Relaxed structures from a DFT study of interstitial He at the intrinsic stacking fault on (111) in InAs (F-43m)

They can include metastable forms, forms that only their symmetry keeps from distorting, and reference structures, such as a clean host or a free molecule. Many lattices were held, and may come from another functional. Learned potentials proposed many of the starting structures, and made any amorphous part.

A periodic cell with the fault and a point defect at one site (96 As, 1 He and 96 In atoms), relaxed in r2SCAN:
193
Lattice="13.0058 -7.5089 0 0 15.0178 0 0 0 28.3332" pbc="T T T"
As 6.504 -3.753 2.649
As 10.839 -3.753 2.648
As 4.336 0.002 2.649
As 2.169 3.756 2.649
As 6.503 3.756 2.649
As 10.838 3.755 2.649
As 0.001 7.51 2.649
As 8.671 7.51 2.649
As 2.168 11.265 2.649
As 0 0.001 2.65
As 8.672 0.001 2.65
As 4.336 7.511 2.65
In 8.672 -5.005 3.531
In 10.84 -1.251 3.532
In 2.169 -1.25 3.532
In 6.504 -1.25 3.532
In 0.001 2.504 3.532
In 4.336 2.504 3.533
In 8.671 2.504 3.532
In 2.169 6.259 3.532
In 6.504 6.259 3.533
In 10.838 6.258 3.532
In 0.001 10.013 3.531
In 4.336 10.014 3.532
As 8.672 -5.005 6.186
As 10.84 -1.251 6.186
As 2.169 -1.25 6.187
As 6.503 -1.25 6.187
As 0.002 2.504 6.187
As 4.336 2.504 6.188
As 8.67 2.504 6.187
As 2.169 6.258 6.187
As 6.503 6.258 6.187
As 10.838 6.258 6.187
As 0.001 10.013 6.185
As 4.336 10.014 6.187
In 10.84 -6.256 7.067
In 4.336 -2.501 7.071
In 8.672 -2.502 7.067
In 2.169 1.253 7.072
In 6.504 1.253 7.072
In 10.839 1.253 7.067
In 0.002 5.007 7.071
In 4.336 5.007 7.072
In 8.671 5.007 7.071
In 2.169 8.761 7.067
In 6.504 8.761 7.067
In 0.001 12.516 7.067
As 10.839 -6.258 9.721
As 4.336 -2.503 9.725
As 8.671 -2.503 9.721
As 2.168 1.251 9.726
As 6.503 1.252 9.726
As 10.837 1.252 9.72
As 0.001 5.006 9.725
As 4.335 5.005 9.726
As 8.67 5.006 9.725
As 2.168 8.76 9.721
As 6.503 8.76 9.72
As 0.001 12.515 9.72
In 6.505 -3.756 10.608
In 10.837 -3.755 10.608
In 0 -0.001 10.61
In 4.336 0 10.615
In 8.671 0 10.609
In 2.168 3.754 10.615
In 6.503 3.755 10.615
In 10.84 3.754 10.608
In 0 7.511 10.608
In 4.335 7.51 10.61
In 8.671 7.511 10.608
In 2.167 11.262 10.608
As 6.505 -3.757 13.269
As 10.835 -3.758 13.269
As 4.335 0 13.277
As 8.671 -0.002 13.27
As 2.168 3.752 13.277
As 6.5 3.752 13.277
As 10.84 3.752 13.269
As -0.001 7.511 13.269
As 4.335 7.51 13.271
As 8.67 7.511 13.269
As 13.004 7.507 13.271
As 2.164 11.26 13.27
In 13.002 -2.503 14.146
In 8.672 5.006 14.146
In 4.334 12.51 14.147
In 8.67 -2.504 14.16
In 2.162 1.247 14.167
In 6.506 1.247 14.166
In 10.836 1.25 14.16
In 4.334 5.01 14.166
In 13.004 5.005 14.16
In 2.167 8.759 14.16
In 6.502 8.759 14.16
In 10.838 8.758 14.16
As 10.84 -6.256 16.822
As 8.666 -2.502 16.822
As 12.974 -2.485 16.808
As 2.167 1.251 16.825
As 6.5 1.251 16.824
As 10.833 1.253 16.822
As 4.334 5.003 16.823
As 8.7 5.023 16.808
As 2.166 8.755 16.822
As 6.502 8.755 16.822
As 0.002 12.515 16.822
As 4.334 12.477 16.809
In 10.827 -3.757 17.709
In 4.334 -0.052 17.689
In 0.003 0.001 17.705
In 8.665 0.002 17.705
In 13 0.01 17.709
In 2.123 3.779 17.688
In 6.546 3.779 17.689
In 10.847 3.752 17.709
In 4.334 7.503 17.705
In 8.674 7.518 17.709
In 2.16 11.254 17.709
In 6.509 11.254 17.71
He 4.326 2.498 18.594
As 10.836 -3.755 20.363
As 0.001 0.001 20.361
As 4.333 0 20.361
As 8.666 0.001 20.361
As 13.003 0 20.363
As 2.165 3.753 20.359
As 6.5 3.754 20.361
As 10.836 3.754 20.363
As 4.333 7.505 20.361
As 8.669 7.508 20.363
As 2.165 11.262 20.363
As 6.501 11.262 20.363
In 8.669 -5.006 21.247
In 2.171 -1.252 21.245
In 6.496 -1.252 21.245
In 10.833 -1.25 21.244
In 0.001 2.506 21.245
In 8.666 2.506 21.245
In 13.004 2.502 21.247
In 2.164 6.252 21.245
In 6.503 6.253 21.245
In 10.84 6.259 21.244
In 4.333 10.007 21.244
In 4.333 2.503 21.297
As 8.669 -5.006 23.902
As 13.003 -5.006 23.902
As 6.502 -1.253 23.902
As 10.837 -1.252 23.901
As 4.333 2.503 23.937
As 8.67 2.503 23.902
As 13.004 2.503 23.902
As 2.165 6.259 23.901
As 6.502 6.259 23.902
As 10.836 6.257 23.901
As 4.334 10.012 23.901
As 2.165 13.765 23.902
In 10.837 -6.258 24.787
In 4.334 -2.503 24.787
In 8.67 -2.503 24.787
In 2.157 1.246 24.793
In 6.51 1.247 24.793
In 10.837 1.251 24.787
In -0.001 5.006 24.787
In 4.334 5.017 24.793
In 8.669 5.006 24.787
In 13.003 5.006 24.787
In 2.167 8.762 24.787
In 6.502 8.762 24.787
As 10.838 -6.256 27.442
As 4.335 -2.502 27.443
As 8.671 -2.502 27.443
As 2.166 1.252 27.447
As 6.504 1.252 27.447
As 10.838 1.252 27.443
As 0 5.007 27.442
As 4.335 5.009 27.447
As 8.671 5.007 27.442
As 2.168 8.762 27.442
As 6.503 8.762 27.443
As -0.001 12.516 27.443
In 13.004 -7.509 28.329
In 6.503 -3.753 28.327
In 10.838 -3.753 28.327
In 4.335 0 28.327
In 8.672 0 28.329
In 2.167 3.756 28.327
In 6.504 3.756 28.327
In 10.838 3.755 28.327
In 0 7.51 28.327
In 4.335 7.512 28.329
In 8.671 7.51 28.327
In 2.167 11.265 28.327

A periodic cell with the fault and a point defect at one site (96 As, 1 He and 96 In atoms), relaxed in r2SCAN:
193
Lattice="13.0058 -7.5089 0 0 15.0178 0 0 0 28.3332" pbc="T T T"
As 6.503 -3.752 2.648
As 10.839 -3.753 2.649
As 0.001 0.002 2.645
As 4.335 0.002 2.648
As 8.669 0.003 2.645
As 2.168 3.755 2.648
As 6.502 3.755 2.648
As 10.837 3.756 2.649
As 0.001 7.51 2.648
As 4.335 7.509 2.644
As 8.669 7.51 2.648
As 2.167 11.266 2.648
In 8.671 -5.004 3.531
In 2.167 -1.249 3.532
In 6.503 -1.248 3.532
In 10.836 -1.248 3.528
In 0.001 2.504 3.532
In 4.335 2.504 3.536
In 8.669 2.504 3.533
In 2.169 6.258 3.531
In 6.502 6.258 3.532
In 10.84 6.261 3.528
In 0 10.014 3.53
In 4.335 10.011 3.527
As 8.67 -5.005 6.186
As 2.166 -1.249 6.188
As 6.503 -1.249 6.187
As 10.832 -1.248 6.182
As 0.001 2.501 6.187
As 4.335 2.502 6.191
As 8.668 2.502 6.188
As 2.17 6.257 6.187
As 6.499 6.257 6.187
As 10.843 6.262 6.182
As 0 10.012 6.186
As 4.335 10.005 6.182
In 10.838 -6.255 7.071
In 8.669 -2.503 7.071
In 13.001 -2.5 7.055
In 2.168 1.252 7.081
In 6.502 1.253 7.081
In 10.838 1.254 7.071
In 4.335 5.004 7.079
In 8.675 5.01 7.056
In 2.166 8.76 7.07
In 6.504 8.759 7.07
In 0.001 12.514 7.071
In 4.335 12.51 7.054
As 10.841 -6.255 9.725
As 8.665 -2.503 9.725
As 12.98 -2.489 9.708
As 2.172 1.254 9.734
As 6.496 1.254 9.733
As 10.833 1.254 9.724
As 4.335 5 9.733
As 8.695 5.02 9.71
As 2.165 8.755 9.724
As 6.502 8.755 9.724
As 0.003 12.516 9.725
As 4.334 12.484 9.707
In 10.83 -3.754 10.615
In 0.004 0.002 10.612
In 4.334 -0.045 10.601
In 8.665 0.001 10.612
In 12.999 0.006 10.614
In 2.129 3.776 10.602
In 6.54 3.776 10.601
In 10.845 3.755 10.616
In 4.334 7.504 10.611
In 8.674 7.515 10.616
In 2.164 11.256 10.614
In 6.505 11.255 10.615
He 4.334 2.502 11.84
As 10.832 -3.755 13.276
As 4.333 -0.031 13.275
As 8.669 -0.002 13.274
As 13.002 0 13.275
As 2.138 3.768 13.276
As 6.527 3.766 13.275
As 10.84 3.754 13.277
As 4.334 7.508 13.272
As 8.671 7.51 13.277
As 13.003 7.507 13.274
As 2.165 11.257 13.275
As 6.502 11.259 13.275
In 10.838 -6.257 14.164
In 8.666 -2.504 14.164
In 12.989 -2.497 14.175
In 2.169 1.252 14.152
In 6.498 1.251 14.152
In 10.835 1.252 14.163
In 4.332 5.001 14.151
In 8.682 5.012 14.175
In 2.165 8.756 14.162
In 6.502 8.757 14.163
In 0.001 12.514 14.163
In 4.333 12.498 14.174
As 10.838 -6.257 16.825
As 8.668 -2.504 16.825
As 13.002 -2.503 16.832
As 2.168 1.25 16.817
As 6.5 1.25 16.818
As 10.836 1.252 16.825
As 4.334 5.003 16.816
As 8.673 5.007 16.833
As 2.166 8.757 16.823
As 6.502 8.757 16.825
As 0 12.514 16.825
As 4.334 12.509 16.832
In 10.835 -3.755 17.711
In 0.002 0 17.706
In 4.335 -0.001 17.705
In 8.667 0.001 17.706
In 13.003 0.001 17.709
In 2.168 3.752 17.704
In 6.501 3.753 17.704
In 10.84 3.754 17.711
In 4.334 7.504 17.705
In 8.671 7.51 17.711
In 2.166 11.259 17.709
In 6.504 11.259 17.71
As 10.837 -3.755 20.365
As 0 -0.001 20.361
As 4.334 -0.002 20.36
As 8.669 0 20.361
As 2.167 3.752 20.36
As 6.501 3.752 20.36
As 10.838 3.754 20.365
As -0.001 7.509 20.364
As 4.334 7.506 20.36
As 8.67 7.509 20.366
As 2.166 11.26 20.363
As 6.503 11.261 20.364
In 8.67 -5.007 21.25
In 6.502 -1.253 21.245
In 10.837 -1.252 21.246
In 0 2.502 21.246
In 4.335 2.501 21.244
In 8.669 2.503 21.246
In 2.167 6.255 21.244
In 6.502 6.256 21.245
In 10.838 6.257 21.247
In -0.001 10.011 21.249
In 4.335 10.009 21.245
In 2.167 13.764 21.245
As 8.671 -5.005 23.905
As 2.168 -1.252 23.9
As 6.503 -1.251 23.901
As 10.838 -1.25 23.902
As 0.001 2.503 23.902
As 4.335 2.503 23.9
As 8.67 2.504 23.902
As 2.168 6.258 23.9
As 6.503 6.258 23.901
As 10.839 6.259 23.903
As 0 10.012 23.904
As 4.335 10.011 23.901
In 10.839 -6.256 24.787
In 4.336 -2.503 24.785
In 8.671 -2.502 24.787
In 2.169 1.252 24.785
In 6.503 1.252 24.785
In 10.838 1.253 24.786
In 0.001 5.007 24.785
In 4.335 5.006 24.784
In 8.671 5.007 24.786
In 2.168 8.76 24.785
In 6.503 8.761 24.786
In 0.001 12.515 24.786
As 10.838 -6.255 27.443
As 4.336 -2.501 27.44
As 8.671 -2.501 27.442
As 2.169 1.254 27.44
As 6.503 1.254 27.44
As 10.839 1.254 27.442
As 0.001 5.008 27.441
As 4.336 5.007 27.44
As 8.67 5.008 27.442
As 2.168 8.763 27.441
As 6.503 8.763 27.441
As 0 12.516 27.442
In 6.503 -3.752 28.326
In 10.84 -3.752 28.327
In 0.002 0.002 28.323
In 4.336 0.002 28.326
In 8.67 0.003 28.323
In 2.169 3.756 28.326
In 6.503 3.756 28.326
In 10.838 3.757 28.327
In 0.001 7.511 28.326
In 4.336 7.51 28.323
In 8.671 7.511 28.326
In 2.169 11.266 28.326

A periodic cell with the fault and a point defect at one site (96 As, 1 He and 96 In atoms), relaxed in r2SCAN:
193
Lattice="13.0058 -7.5089 0 0 15.0178 0 0 0 28.3332" pbc="T T T"
As 6.501 -3.754 2.647
As 10.837 -3.756 2.647
As 4.333 0 2.65
As 8.669 -0.001 2.649
As 2.166 3.753 2.65
As 10.835 3.753 2.647
As -0.001 7.507 2.648
As 8.667 7.507 2.648
As 13.004 7.508 2.649
As 2.166 11.264 2.648
As 6.5 3.753 2.65
As 4.333 7.508 2.65
In 2.166 -1.251 3.533
In 6.501 -1.252 3.533
In 10.837 -1.253 3.531
In -0.001 2.502 3.532
In 4.333 2.502 3.535
In 8.668 2.502 3.533
In 13.004 2.502 3.527
In 2.166 6.256 3.533
In 6.501 6.256 3.533
In 10.836 6.256 3.531
In 4.333 10.012 3.531
In 8.669 10.011 3.527
As 2.166 -1.251 6.188
As 6.5 -1.251 6.188
As 10.837 -1.253 6.185
As -0.001 2.502 6.188
As 4.333 2.502 6.191
As 8.667 2.502 6.188
As 13.004 2.502 6.182
As 2.167 6.256 6.188
As 6.5 6.256 6.189
As 10.836 6.256 6.186
As 4.333 10.012 6.186
As 8.669 10.011 6.181
In 4.334 -2.503 7.071
In 8.669 -2.505 7.065
In 2.166 1.251 7.075
In 6.501 1.251 7.075
In 10.838 1.251 7.065
In -0.001 5.005 7.071
In 4.334 5.004 7.075
In 8.669 5.005 7.071
In 13.004 5.004 7.065
In 2.165 8.761 7.065
In 6.502 8.761 7.065
In 10.836 8.76 7.064
As 4.334 -2.502 9.725
As 8.67 -2.508 9.718
As 2.168 1.252 9.729
As 6.501 1.252 9.729
As 10.84 1.252 9.718
As 0 5.005 9.725
As 4.334 5.004 9.73
As 8.669 5.005 9.725
As 13.003 5.001 9.718
As 2.163 8.763 9.718
As 6.504 8.763 9.718
As 10.832 8.761 9.717
In 6.502 -3.754 10.611
In 10.838 -3.756 10.61
In 4.335 -0.002 10.622
In 8.673 -0.004 10.597
In 2.165 3.755 10.622
In 6.504 3.755 10.622
In 10.836 3.753 10.611
In 0 7.508 10.611
In 4.334 7.513 10.596
In 8.668 7.508 10.611
In 13.001 7.506 10.596
In 2.166 11.264 10.611
As 6.504 -3.751 13.273
As 10.841 -3.757 13.272
As 4.335 0.005 13.283
As 8.695 -0.014 13.258
As 2.173 3.751 13.282
As 6.498 3.752 13.283
As 10.835 3.752 13.273
As 0.004 7.508 13.273
As 4.335 7.539 13.257
As 8.666 7.507 13.273
As 12.98 7.495 13.257
As 2.166 11.268 13.273
In 4.335 5.051 14.149
In 4.335 -2.499 14.16
In 8.674 -2.51 14.163
In 2.129 1.229 14.15
In 6.54 1.23 14.151
In 10.845 1.251 14.163
In 0.003 5.004 14.159
In 8.666 5.004 14.16
In 13.001 5 14.163
In 2.163 8.767 14.164
In 6.506 8.767 14.164
In 10.83 8.76 14.163
He 4.337 2.504 15.396
As 4.336 -2.502 16.822
As 8.674 -2.504 16.824
As 2.142 1.237 16.824
As 6.53 1.238 16.825
As 10.843 1.25 16.824
As 0.001 5.006 16.821
As 4.336 5.037 16.823
As 8.671 5.007 16.822
As 13.004 5.004 16.825
As 2.169 8.765 16.825
As 6.504 8.765 16.825
As 10.835 8.759 16.824
In 6.504 -3.75 17.707
In 10.841 -3.756 17.706
In 4.336 0.004 17.698
In 8.686 -0.007 17.718
In 2.172 3.753 17.696
In 6.5 3.754 17.697
In 10.837 3.753 17.707
In 0.004 7.508 17.706
In 4.336 7.525 17.719
In 8.668 7.509 17.707
In 12.993 7.502 17.719
In 2.168 11.267 17.708
As 6.503 -3.753 20.362
As 10.838 -3.755 20.361
As 4.335 0.002 20.356
As 8.673 -0.001 20.369
As 2.169 3.754 20.355
As 6.502 3.755 20.356
As 10.838 3.754 20.361
As 0.001 7.509 20.361
As 4.335 7.513 20.37
As 8.67 7.509 20.362
As 13.003 7.508 20.37
As 2.168 11.265 20.363
In 8.67 -5.006 21.246
In 10.841 -1.253 21.248
In 2.17 -1.25 21.246
In 6.501 -1.25 21.245
In 0.002 2.505 21.245
In 4.336 2.504 21.245
In 8.67 2.505 21.245
In 2.168 6.256 21.245
In 6.503 6.256 21.246
In 10.836 6.256 21.249
In 0.001 10.012 21.246
In 4.335 10.016 21.25
As 8.67 -5.006 23.902
As 2.168 -1.25 23.902
As 6.502 -1.25 23.902
As 10.838 -1.252 23.903
As 0 2.503 23.901
As 4.335 2.504 23.901
As 8.67 2.503 23.901
As 2.167 6.257 23.901
As 6.502 6.257 23.902
As 10.837 6.256 23.904
As 0 10.012 23.902
As 4.335 10.014 23.905
In 10.838 -6.257 24.786
In 4.335 -2.501 24.788
In 8.67 -2.503 24.786
In 2.168 1.253 24.787
In 6.502 1.252 24.787
In 10.838 1.252 24.785
In 0 5.006 24.787
In 4.335 5.007 24.788
In 8.669 5.006 24.788
In 2.167 8.76 24.787
In 6.503 8.76 24.787
In 0 12.515 24.786
As 10.837 -6.258 27.441
As 4.334 -2.502 27.443
As 8.67 -2.503 27.441
As 2.167 1.251 27.443
As 6.502 1.251 27.443
As 10.837 1.251 27.441
As -0.001 5.005 27.442
As 4.334 5.006 27.443
As 8.669 5.005 27.443
As 2.167 8.76 27.442
As 6.501 8.76 27.443
As -0.001 12.515 27.442
In 6.502 -3.754 28.326
In 10.838 -3.755 28.325
In -0.001 0 28.326
In 4.334 0.001 28.328
In 8.67 0 28.326
In 2.167 3.754 28.328
In 6.501 3.754 28.328
In 10.837 3.754 28.325
In -0.001 7.508 28.326
In 4.334 7.509 28.327
In 8.669 7.508 28.326
In 2.167 11.264 28.326

A periodic cell with the fault and a point defect at one site (96 As, 1 He and 96 In atoms), relaxed in r2SCAN:
193
Lattice="13.0058 -7.5089 0 0 15.0178 0 0 0 28.3332" pbc="T T T"
He 4.333 2.502 0.875
As 6.502 -3.754 2.649
As 10.836 -3.753 2.649
As 0.004 0.002 2.646
As 4.334 -0.001 2.645
As 8.667 0.002 2.646
As 13.004 0.001 2.649
As 2.168 3.755 2.645
As 6.501 3.755 2.645
As 10.839 3.756 2.649
As 4.334 7.505 2.646
As 8.671 7.51 2.649
As 2.167 11.264 2.649
In 8.67 -5.005 3.532
In 2.172 -1.25 3.531
In 6.497 -1.25 3.531
In 10.834 -1.248 3.529
In 0.002 2.508 3.53
In 8.667 2.507 3.53
In 2.165 6.254 3.53
In 6.504 6.254 3.529
In 10.842 6.261 3.529
In 0 10.013 3.533
In 4.335 10.008 3.529
In 4.335 2.503 3.581
As 8.67 -5.003 6.188
As 13.004 -5.003 6.186
As 2.166 -1.249 6.188
As 6.505 -1.25 6.188
As 10.839 -1.249 6.185
As 4.335 2.506 6.223
As 8.672 2.505 6.186
As 2.167 6.262 6.186
As 6.503 6.261 6.186
As 10.838 6.259 6.185
As 0 10.015 6.188
As 4.336 10.017 6.185
In 10.837 -6.256 7.07
In 4.336 -2.499 7.071
In 8.673 -2.5 7.071
In 2.158 1.25 7.078
In 6.512 1.249 7.078
In 10.839 1.253 7.071
In 0.001 5.009 7.071
In 4.335 5.019 7.078
In 8.67 5.008 7.07
In 2.169 8.764 7.07
In 6.502 8.764 7.07
In -0.001 12.518 7.071
As 10.837 -6.255 9.725
As 4.336 -2.5 9.725
As 8.672 -2.5 9.726
As 2.166 1.253 9.73
As 6.506 1.252 9.731
As 10.84 1.254 9.725
As 0 5.009 9.725
As 4.336 5.01 9.73
As 8.672 5.009 9.724
As 2.169 8.765 9.725
As 6.503 8.764 9.724
As 0 12.518 9.726
In 13.004 -7.507 10.616
In 6.504 -3.751 10.613
In 10.839 -3.752 10.613
In 4.336 0.002 10.614
In 8.674 0.002 10.616
In 2.167 3.758 10.613
In 6.505 3.758 10.613
In 10.839 3.757 10.613
In 0.002 7.512 10.613
In 4.336 7.514 10.615
In 8.67 7.512 10.613
In 2.168 11.267 10.613
As 6.503 -3.755 13.275
As 10.838 -3.756 13.275
As 4.336 -0.001 13.275
As 8.673 -0.001 13.277
As 2.167 3.753 13.274
As 6.504 3.753 13.274
As 10.839 3.753 13.275
As 0.001 7.508 13.275
As 4.335 7.509 13.276
As 8.67 7.508 13.274
As 13.004 7.508 13.277
As 2.168 11.263 13.275
In 4.335 -2.504 14.163
In 8.671 -2.505 14.163
In 2.167 1.25 14.161
In 6.503 1.25 14.161
In 10.84 1.251 14.163
In 0 5.005 14.162
In 4.335 5.004 14.16
In 8.67 5.005 14.162
In 2.168 8.76 14.163
In 6.503 8.76 14.162
In 10.836 8.759 14.163
In 0 12.513 14.163
As 8.67 -2.506 16.824
As 2.168 1.249 16.822
As 6.503 1.249 16.823
As 10.839 1.249 16.825
As 0 5.004 16.823
As 4.335 5.003 16.821
As 8.671 5.004 16.824
As 2.167 8.758 16.824
As 6.503 8.758 16.824
As 10.838 8.758 16.824
As 0 12.512 16.825
As 4.335 12.512 16.825
In 10.839 -3.757 17.706
In 0.001 -0.002 17.705
In 4.336 -0.002 17.706
In 8.67 -0.002 17.705
In 2.168 3.752 17.704
In 6.503 3.752 17.705
In 10.839 3.752 17.707
In 0 7.507 17.707
In 4.336 7.506 17.704
In 8.671 7.507 17.706
In 2.168 11.261 17.707
In 6.503 11.261 17.707
As 10.837 -3.756 20.361
As 0.001 -0.001 20.359
As 4.335 -0.001 20.36
As 8.668 -0.001 20.359
As 13.004 -0.002 20.361
As 2.167 3.752 20.359
As 6.502 3.752 20.359
As 10.838 3.753 20.362
As 4.334 7.505 20.358
As 8.67 7.507 20.361
As 2.167 11.261 20.362
As 6.502 11.261 20.362
In 6.502 -1.253 21.243
In 10.836 -1.252 21.242
In 0 2.501 21.243
In 4.335 2.501 21.246
In 8.67 2.501 21.243
In 2.167 6.255 21.242
In 6.502 6.255 21.242
In 10.84 6.257 21.242
In 0 10.01 21.245
In 4.335 10.007 21.242
In 8.67 10.01 21.244
In 2.168 13.765 21.243
As 2.166 -1.252 23.899
As 6.502 -1.252 23.898
As 10.831 -1.25 23.896
As -0.001 2.501 23.898
As 4.334 2.503 23.901
As 8.669 2.501 23.898
As 2.167 6.256 23.897
As 6.501 6.256 23.897
As 10.843 6.259 23.897
As -0.001 10.011 23.901
As 4.334 10.004 23.897
As 8.669 10.01 23.9
In 10.838 -6.257 24.784
In 8.668 -2.505 24.784
In 13.001 -2.502 24.769
In 2.166 1.251 24.788
In 6.503 1.25 24.787
In 10.837 1.252 24.784
In 4.334 5.006 24.788
In 8.674 5.007 24.769
In 2.165 8.757 24.784
In 6.504 8.758 24.784
In 0.001 12.513 24.785
In 4.334 12.508 24.769
As 10.841 -6.256 27.439
As 8.665 -2.502 27.44
As 12.974 -2.486 27.425
As 2.168 1.253 27.44
As 6.5 1.251 27.438
As 10.833 1.253 27.44
As 4.336 5.005 27.44
As 8.699 5.022 27.424
As 2.166 8.756 27.44
As 6.503 8.756 27.439
As 0.002 12.515 27.44
As 4.334 12.479 27.424
In 10.827 -3.756 28.328
In 4.334 -0.051 28.305
In 0.004 0.002 28.322
In 8.665 0.002 28.322
In 13.001 0.009 28.328
In 2.124 3.78 28.305
In 6.546 3.778 28.306
In 10.847 3.752 28.328
In 4.335 7.504 28.322
In 8.674 7.517 28.328
In 2.16 11.254 28.328
In 6.507 11.255 28.328

A periodic cell with the fault and a point defect at one site (96 As, 1 He and 96 In atoms), relaxed in r2SCAN:
193
Lattice="13.0058 -7.5089 0 0 15.0178 0 0 0 28.3332" pbc="T T T"
In 8.694 -0.016 0.002
In 4.334 7.536 0.002
In 12.98 7.493 0.001
As 6.503 -3.756 2.649
As 10.839 -3.756 2.649
As 4.335 -0.002 2.649
As 2.167 3.754 2.649
As 6.504 3.754 2.649
As 10.837 3.753 2.649
As 0.001 7.507 2.649
As 8.671 7.508 2.649
As 2.167 11.262 2.649
As 8.674 -0.003 2.654
As 4.336 7.513 2.655
As 13.002 7.506 2.654
In 8.671 -5.007 3.532
In 6.503 -1.253 3.533
In 10.841 -1.254 3.537
In 0.001 2.502 3.532
In 4.336 2.502 3.531
In 8.671 2.502 3.533
In 2.169 6.257 3.532
In 6.504 6.257 3.533
In 10.836 6.255 3.537
In 0 10.011 3.532
In 4.336 10.014 3.537
In 2.168 13.765 3.533
As 8.672 -5.006 6.187
As 2.168 -1.252 6.188
As 6.503 -1.252 6.188
As 10.841 -1.253 6.191
As 0.001 2.502 6.188
As 4.336 2.502 6.187
As 8.671 2.502 6.188
As 2.169 6.257 6.188
As 6.504 6.257 6.188
As 10.837 6.256 6.191
As 0 10.011 6.187
As 4.336 10.013 6.191
In 10.839 -6.257 7.07
In 4.336 -2.502 7.072
In 8.672 -2.503 7.07
In 2.169 1.251 7.071
In 6.504 1.251 7.07
In 10.839 1.251 7.071
In 0.003 5.005 7.072
In 4.337 5.005 7.07
In 8.67 5.005 7.072
In 2.168 8.76 7.07
In 6.504 8.76 7.07
In 0.001 12.514 7.07
As 10.84 -6.257 9.724
As 4.336 -2.502 9.726
As 8.672 -2.502 9.724
As 2.169 1.252 9.725
As 6.504 1.252 9.724
As 10.839 1.252 9.725
As 0.002 5.006 9.726
As 4.336 5.007 9.725
As 8.671 5.007 9.726
As 2.169 8.76 9.724
As 6.504 8.761 9.724
As 0.001 12.515 9.724
In 6.505 -3.754 10.612
In 10.84 -3.754 10.612
In 0.002 0 10.612
In 4.337 0.001 10.612
In 8.672 0.001 10.612
In 2.17 3.755 10.613
In 6.504 3.755 10.612
In 10.84 3.755 10.612
In 0.001 7.51 10.612
In 4.337 7.51 10.612
In 8.673 7.51 10.612
In 2.169 11.264 10.612
As 6.504 -3.754 13.273
As 10.838 -3.753 13.273
As 0.001 0.001 13.274
As 4.336 0.001 13.274
As 8.671 0.001 13.273
As 2.168 3.756 13.274
As 6.503 3.756 13.274
As 10.839 3.755 13.273
As 0 7.51 13.274
As 4.336 7.511 13.274
As 8.672 7.511 13.273
As 2.167 11.264 13.273
In 10.839 -6.256 14.161
In 4.335 -2.504 14.158
In 8.671 -2.502 14.161
In 2.168 1.252 14.16
In 6.503 1.252 14.16
In 10.838 1.252 14.161
In -0.001 5.007 14.159
In 4.335 5.008 14.161
In 8.671 5.008 14.159
In 2.168 8.761 14.161
In 6.503 8.761 14.161
In 0 12.516 14.16
As 10.838 -6.257 16.822
As 8.67 -2.502 16.822
As 13.003 -2.501 16.82
As 2.167 1.252 16.821
As 6.503 1.252 16.821
As 10.837 1.252 16.822
As 4.335 5.007 16.822
As 8.672 5.008 16.819
As 2.167 8.761 16.822
As 6.503 8.761 16.822
As 0 12.516 16.822
As 4.335 12.513 16.819
In 6.503 -3.754 17.705
In 10.838 -3.754 17.705
In 0 0.001 17.705
In 4.336 -0.003 17.698
In 8.67 0.001 17.705
In 2.165 3.757 17.7
In 6.506 3.757 17.699
In 10.838 3.755 17.704
In -0.001 7.51 17.705
In 4.335 7.51 17.705
In 8.671 7.51 17.705
In 2.167 11.264 17.705
As 10.836 -3.755 20.36
As 4.334 -0.009 20.351
As 8.669 -0.001 20.359
As 13.004 -0.001 20.36
As 2.161 3.756 20.352
As 6.507 3.757 20.351
As 10.837 3.754 20.359
As 4.334 7.509 20.36
As 8.669 7.509 20.359
As 13.004 7.508 20.36
As 2.165 11.262 20.359
As 6.501 11.262 20.359
In 8.669 -5.006 21.244
In 13.004 -5.007 21.243
In 6.503 -1.253 21.243
In 10.837 -1.253 21.245
In 4.334 2.501 21.206
In 8.671 2.502 21.243
In 13.004 2.502 21.244
In 2.166 6.257 21.243
In 6.502 6.258 21.243
In 10.837 6.257 21.244
In 4.334 10.012 21.244
In 2.166 13.765 21.243
As 4.334 2.503 23.849
As 13.002 -5.007 23.899
As 6.502 -1.256 23.899
As 10.837 -1.254 23.9
As 8.672 2.502 23.898
As 13.004 2.502 23.9
As 2.165 6.258 23.899
As 6.504 6.258 23.898
As 10.836 6.255 23.9
As 4.333 10.011 23.9
As 8.669 10.011 23.9
As 2.165 13.763 23.899
In 8.67 -2.505 24.784
In 2.165 1.25 24.779
In 6.503 1.249 24.778
In 10.838 1.249 24.784
In -0.001 5.004 24.785
In 4.334 5.008 24.779
In 8.669 5.004 24.786
In 13.003 5.004 24.784
In 2.166 8.76 24.784
In 6.501 8.76 24.784
In 10.836 8.758 24.784
In 4.333 12.514 24.786
He 4.333 2.501 26.547
As 8.675 -2.511 27.44
As 10.844 1.248 27.44
As -0.001 5.004 27.442
As 8.67 5.005 27.442
As 13 4.998 27.44
As 2.163 8.765 27.44
As 6.504 8.766 27.44
As 10.83 8.757 27.44
As 4.334 12.512 27.442
As 2.131 1.23 27.452
As 6.537 1.229 27.451
As 4.335 5.045 27.453
In 6.504 -3.752 28.327
In 10.841 -3.76 28.327
In 4.335 -0.003 28.326
In 10.835 3.749 28.327
In 2.166 3.754 28.326
In 6.504 3.753 28.327
In 0.004 7.507 28.327
In 8.665 7.507 28.327
In 2.165 11.266 28.327
